Relaxed structures from a DFT study of interstitial H next to interstitial H in SiC (P63mc); 4H polytype

They can include metastable forms, forms that only their symmetry keeps from distorting, and reference structures, such as a clean host or a free molecule. Many lattices were held, and may come from another functional. Learned potentials proposed many of the starting structures, and made any amorphous part.

A supercell with the defect (48 C, 2 H and 48 Si atoms), relaxed in r2SCAN:
98
Lattice="9.2337 5.3311 0 -9.2337 5.3311 0 0 5.3311 10.0772" pbc="T T T"
Si 0 0.002 0
Si 0 5.334 -0.001
C -1.523 2.675 1.884
C 1.539 2.661 1.89
C -6.16 5.332 1.89
C -3.074 5.332 1.89
C -0.003 5.333 1.891
C 3.054 5.317 1.875
C 6.179 5.317 1.874
C -4.617 7.976 1.883
C -1.54 7.993 1.89
C 1.523 8.006 1.882
C 4.616 8.021 1.875
C 0.002 10.664 1.891
Si 0.005 1.776 2.521
Si -1.536 4.446 2.521
Si 1.532 4.437 2.516
Si 4.618 4.407 2.511
Si -4.617 4.451 2.516
Si -6.158 7.103 2.521
Si -3.075 7.103 2.521
Si -0.004 7.107 2.52
Si 3.048 7.124 2.512
Si 6.187 7.124 2.511
Si -1.531 9.769 2.516
Si 1.538 9.777 2.521
H 4.616 6.223 2.88
H 4.621 6.207 3.627
C -1.538 4.444 4.416
C 1.531 4.436 4.412
C -6.157 7.106 4.416
C -3.076 7.106 4.416
C -0.001 7.107 4.415
C 3.055 7.12 4.427
C 6.179 7.119 4.426
C -4.616 9.748 4.427
C -1.53 9.768 4.413
C 1.539 9.774 4.416
C 4.618 9.782 4.413
C 0.003 12.437 4.415
Si -3.076 5.333 5.04
Si -0.002 5.332 5.039
Si 3.06 5.321 5.049
Si -7.696 7.995 5.039
Si -1.538 7.995 5.039
Si 1.528 8.003 5.049
Si 4.617 8.017 5.049
Si 7.707 8.003 5.049
Si -3.059 10.652 5.05
Si 0.002 10.663 5.039
Si 3.076 10.663 5.04
Si -4.617 7.982 5.051
C 0 5.333 6.927
C -4.618 7.992 6.935
C -1.539 7.998 6.927
C 1.534 7.999 6.933
C 4.616 7.999 6.93
C -6.159 10.661 6.93
C -3.076 10.661 6.931
C -0.001 10.664 6.927
C 3.077 10.662 6.928
C 6.156 10.662 6.928
C -1.536 13.331 6.933
C 1.538 13.329 6.926
Si -1.539 6.222 7.557
Si 1.535 6.223 7.56
Si -6.158 8.884 7.559
Si -3.078 8.884 7.559
Si -0.002 8.889 7.56
Si 3.075 8.887 7.559
Si 6.157 8.887 7.559
Si 4.616 11.549 7.563
Si -4.618 11.551 7.555
Si -1.538 11.554 7.56
Si 1.537 11.553 7.557
Si 0 14.22 7.56
C -1.537 6.224 9.45
C -4.618 11.549 9.449
C 1.536 11.555 9.45
C 1.538 6.222 9.454
C -6.16 8.888 9.45
C -3.076 8.888 9.451
C 0.001 8.89 9.453
C 3.078 8.884 9.451
C 6.155 8.884 9.451
C -1.539 11.553 9.454
C 4.616 11.551 9.458
C -0.003 14.221 9.453
Si -4.617 8.002 10.071
Si -1.535 8 10.071
Si 1.54 7.997 10.076
Si 4.617 7.993 10.071
Si -6.157 10.663 10.075
Si -3.077 10.663 10.075
Si 3.072 10.66 10.073
Si 6.162 10.66 10.073
Si -1.54 13.328 10.076
Si 1.535 13.331 10.071

A supercell with the defect (48 C, 2 H and 48 Si atoms), relaxed in HSE06:
98
Lattice="9.2337 5.3311 0 -9.2337 5.3311 0 0 5.3311 10.0772" pbc="T T T"
Si 0 0.003 -0.001
C -1.522 2.675 1.884
C 1.539 2.661 1.89
C -6.159 5.331 1.89
C -3.074 5.332 1.89
C -0.003 5.333 1.891
C 3.056 5.318 1.876
C 6.178 5.318 1.875
C -4.617 7.976 1.883
C -1.54 7.993 1.89
C 1.522 8.006 1.882
C 4.616 8.019 1.876
C 0.001 10.664 1.891
Si 0.005 1.776 2.521
Si -1.536 4.446 2.521
Si 1.532 4.437 2.516
Si 4.618 4.407 2.511
Si -4.617 4.45 2.516
Si -6.158 7.103 2.521
Si -3.075 7.103 2.521
Si -0.004 7.107 2.52
Si 3.047 7.125 2.512
Si 6.188 7.124 2.512
Si -1.532 9.769 2.516
Si 1.537 9.777 2.521
H 4.616 6.222 2.884
H 4.62 6.209 3.634
C -1.538 4.444 4.416
C 1.531 4.436 4.412
C -6.157 7.105 4.416
C -3.076 7.105 4.416
C -0.001 7.107 4.415
C 3.056 7.12 4.426
C 6.178 7.119 4.426
C -4.616 9.748 4.426
C -1.53 9.768 4.413
C 1.539 9.774 4.416
C 4.618 9.782 4.413
C 0.003 12.437 4.415
Si -3.076 5.332 5.04
Si -0.002 5.332 5.039
Si 3.06 5.321 5.048
Si -7.695 7.994 5.038
Si -1.538 7.995 5.039
Si 1.528 8.003 5.049
Si 4.617 8.016 5.047
Si 7.707 8.003 5.049
Si -3.06 10.652 5.048
Si 0.002 10.663 5.038
Si 3.076 10.663 5.039
Si -4.617 7.982 5.05
C 0 5.333 6.927
C -4.618 7.992 6.935
C -1.539 7.998 6.927
C 1.534 7.999 6.933
C 4.616 7.999 6.93
C -6.159 10.661 6.93
C -3.076 10.661 6.93
C -0.001 10.664 6.927
C 3.077 10.662 6.928
C 6.156 10.662 6.928
C -1.536 13.331 6.933
C 1.538 13.329 6.926
Si -1.539 6.222 7.557
Si 1.535 6.223 7.56
Si -6.158 8.885 7.558
Si -3.078 8.885 7.559
Si -0.002 8.889 7.56
Si 3.075 8.887 7.559
Si 6.156 8.887 7.559
Si 4.616 11.549 7.563
Si -4.618 11.551 7.554
Si -1.538 11.554 7.56
Si 1.537 11.553 7.557
Si 0 14.22 7.56
C -4.618 11.549 9.449
C 1.536 11.555 9.45
C -1.537 6.224 9.45
C 1.538 6.222 9.454
C -6.16 8.888 9.45
C -3.076 8.888 9.451
C 0.001 8.89 9.452
C 3.078 8.884 9.451
C 6.155 8.884 9.451
C -1.539 11.553 9.454
C 4.616 11.551 9.458
C -0.003 14.221 9.453
Si -4.617 8.002 10.071
Si -1.535 8.001 10.071
Si 1.54 7.997 10.076
Si 4.617 7.993 10.07
Si -6.157 10.663 10.075
Si -3.077 10.663 10.075
Si 0 10.665 10.076
Si 3.073 10.66 10.073
Si 6.161 10.66 10.073
Si -1.54 13.329 10.076
Si 1.535 13.331 10.071

A supercell with the defect (48 C, 2 H and 48 Si atoms), relaxed in PBEsol:
98
Lattice="9.2337 5.3311 0 -9.2337 5.3311 0 0 5.3311 10.0772" pbc="T T T"
Si 0 0.002 -0.001
Si 0 5.334 -0.001
C -1.522 2.676 1.884
C 1.539 2.66 1.89
C -6.16 5.331 1.89
C -3.074 5.332 1.89
C -0.003 5.333 1.891
C 3.056 5.318 1.877
C 6.178 5.318 1.875
C -4.618 7.975 1.883
C -1.541 7.993 1.89
C 1.522 8.006 1.881
C 4.616 8.019 1.877
C 0.001 10.664 1.891
Si 0.005 1.776 2.521
Si -1.536 4.447 2.521
Si 1.531 4.437 2.516
Si 4.618 4.407 2.511
Si -4.617 4.451 2.517
Si -6.158 7.103 2.521
Si -3.075 7.103 2.521
Si -0.004 7.107 2.52
Si 3.047 7.124 2.511
Si 6.188 7.124 2.511
Si -1.531 9.768 2.516
Si 1.538 9.777 2.521
H 4.616 6.223 2.872
H 4.621 6.207 3.651
C -1.538 4.444 4.416
C 1.531 4.436 4.411
C -6.157 7.106 4.416
C -3.075 7.106 4.415
C 0 7.107 4.415
C 3.057 7.119 4.425
C 6.177 7.119 4.425
C -4.616 9.749 4.425
C -1.529 9.767 4.412
C 1.54 9.774 4.415
C 4.618 9.783 4.412
C 0.003 12.437 4.414
Si -3.076 5.333 5.04
Si -0.002 5.332 5.039
Si 3.06 5.321 5.047
Si -7.696 7.994 5.039
Si -1.538 7.995 5.039
Si 1.528 8.003 5.049
Si 4.617 8.017 5.047
Si 7.707 8.003 5.049
Si -3.059 10.652 5.048
Si 0.002 10.663 5.039
Si 3.076 10.664 5.04
Si -4.617 7.982 5.051
C 0 5.333 6.926
C -4.618 7.993 6.935
C -1.539 7.998 6.927
C 1.534 7.999 6.933
C 4.616 7.998 6.929
C -6.159 10.661 6.93
C -3.076 10.661 6.93
C -0.001 10.664 6.926
C 3.077 10.662 6.928
C 6.156 10.663 6.928
C -1.536 13.331 6.933
C 1.537 13.329 6.926
Si -1.539 6.222 7.557
Si 1.535 6.223 7.56
Si -6.159 8.885 7.558
Si -3.078 8.885 7.559
Si -0.002 8.889 7.56
Si 3.075 8.887 7.559
Si 6.156 8.887 7.559
Si 4.615 11.549 7.563
Si -4.618 11.551 7.554
Si -1.538 11.554 7.56
Si 1.537 11.553 7.557
Si 0 14.221 7.56
C -4.618 11.549 9.449
C 1.536 11.555 9.45
C -1.537 6.224 9.45
C 1.538 6.222 9.454
C -6.16 8.888 9.45
C -3.076 8.888 9.451
C 0.002 8.891 9.452
C 3.078 8.884 9.451
C 6.155 8.884 9.451
C -1.539 11.553 9.454
C 4.616 11.551 9.458
C -0.003 14.221 9.453
Si -4.617 8.002 10.071
Si -1.535 8.001 10.071
Si 1.54 7.997 10.076
Si 4.617 7.993 10.07
Si -6.157 10.662 10.075
Si -3.077 10.663 10.075
Si 3.073 10.66 10.073
Si 6.161 10.66 10.073
Si -1.54 13.328 10.076
Si 1.535 13.331 10.071

A supercell with the defect (48 C, 2 H and 48 Si atoms), relaxed in RPBE:
98
Lattice="9.2337 5.3311 0 -9.2337 5.3311 0 0 5.3311 10.0772" pbc="T T T"
Si 0 0.003 -0.001
Si 0 5.334 -0.001
C -1.521 2.676 1.883
C 1.54 2.661 1.89
C -6.16 5.331 1.89
C -3.074 5.332 1.89
C -0.003 5.333 1.891
C 3.055 5.318 1.876
C 6.179 5.317 1.875
C -4.618 7.974 1.883
C -1.541 7.993 1.89
C 1.521 8.006 1.881
C 4.616 8.02 1.876
C 0.001 10.664 1.891
Si 0.005 1.776 2.521
Si -1.536 4.447 2.521
Si 1.532 4.437 2.516
Si 4.618 4.406 2.511
Si -4.617 4.451 2.517
Si -6.158 7.102 2.521
Si -3.075 7.103 2.521
Si -0.004 7.107 2.521
Si 3.047 7.125 2.511
Si 6.188 7.125 2.511
Si -1.531 9.768 2.516
Si 1.537 9.777 2.521
H 4.616 6.223 2.883
H 4.621 6.208 3.642
C -1.538 4.444 4.416
C 1.531 4.436 4.411
C -6.157 7.105 4.416
C -3.076 7.106 4.415
C -0.001 7.107 4.415
C 3.055 7.12 4.426
C 6.179 7.12 4.426
C -4.616 9.747 4.426
C -1.53 9.768 4.412
C 1.539 9.774 4.415
C 4.618 9.783 4.412
C 0.003 12.437 4.414
Si -3.076 5.332 5.04
Si -0.001 5.333 5.039
Si 3.06 5.321 5.047
Si -7.695 7.995 5.038
Si -1.538 7.995 5.039
Si 1.527 8.003 5.049
Si 4.617 8.016 5.047
Si 7.708 8.004 5.05
Si -3.06 10.652 5.048
Si 0.002 10.663 5.039
Si 3.076 10.663 5.04
Si -4.617 7.981 5.051
C 0 5.333 6.926
C -4.618 7.992 6.936
C -1.539 7.998 6.927
C 1.534 7.999 6.934
C 4.616 7.998 6.93
C -6.159 10.661 6.93
C -3.076 10.661 6.93
C -0.001 10.664 6.927
C 3.077 10.662 6.928
C 6.156 10.662 6.928
C -1.536 13.331 6.934
C 1.537 13.329 6.926
Si -1.539 6.222 7.557
Si 1.535 6.223 7.56
Si -6.159 8.885 7.558
Si -3.078 8.885 7.559
Si -0.003 8.889 7.56
Si 3.075 8.887 7.559
Si 6.156 8.887 7.559
Si 4.615 11.549 7.564
Si -4.618 11.551 7.554
Si -1.538 11.554 7.56
Si 1.537 11.553 7.557
Si 0 14.221 7.56
C -1.537 6.224 9.45
C -4.618 11.549 9.449
C 1.536 11.555 9.45
C 1.538 6.222 9.453
C -6.16 8.888 9.45
C -3.076 8.888 9.451
C 0.002 8.891 9.452
C 3.078 8.884 9.451
C 6.155 8.884 9.451
C -1.539 11.553 9.453
C 4.616 11.551 9.458
C -0.003 14.221 9.453
Si -4.617 8.002 10.07
Si -1.535 8.001 10.071
Si 1.54 7.997 10.076
Si 4.617 7.993 10.07
Si -6.157 10.662 10.075
Si -3.077 10.663 10.075
Si 3.073 10.66 10.073
Si 6.161 10.66 10.072
Si -1.54 13.328 10.076
Si 1.535 13.331 10.07
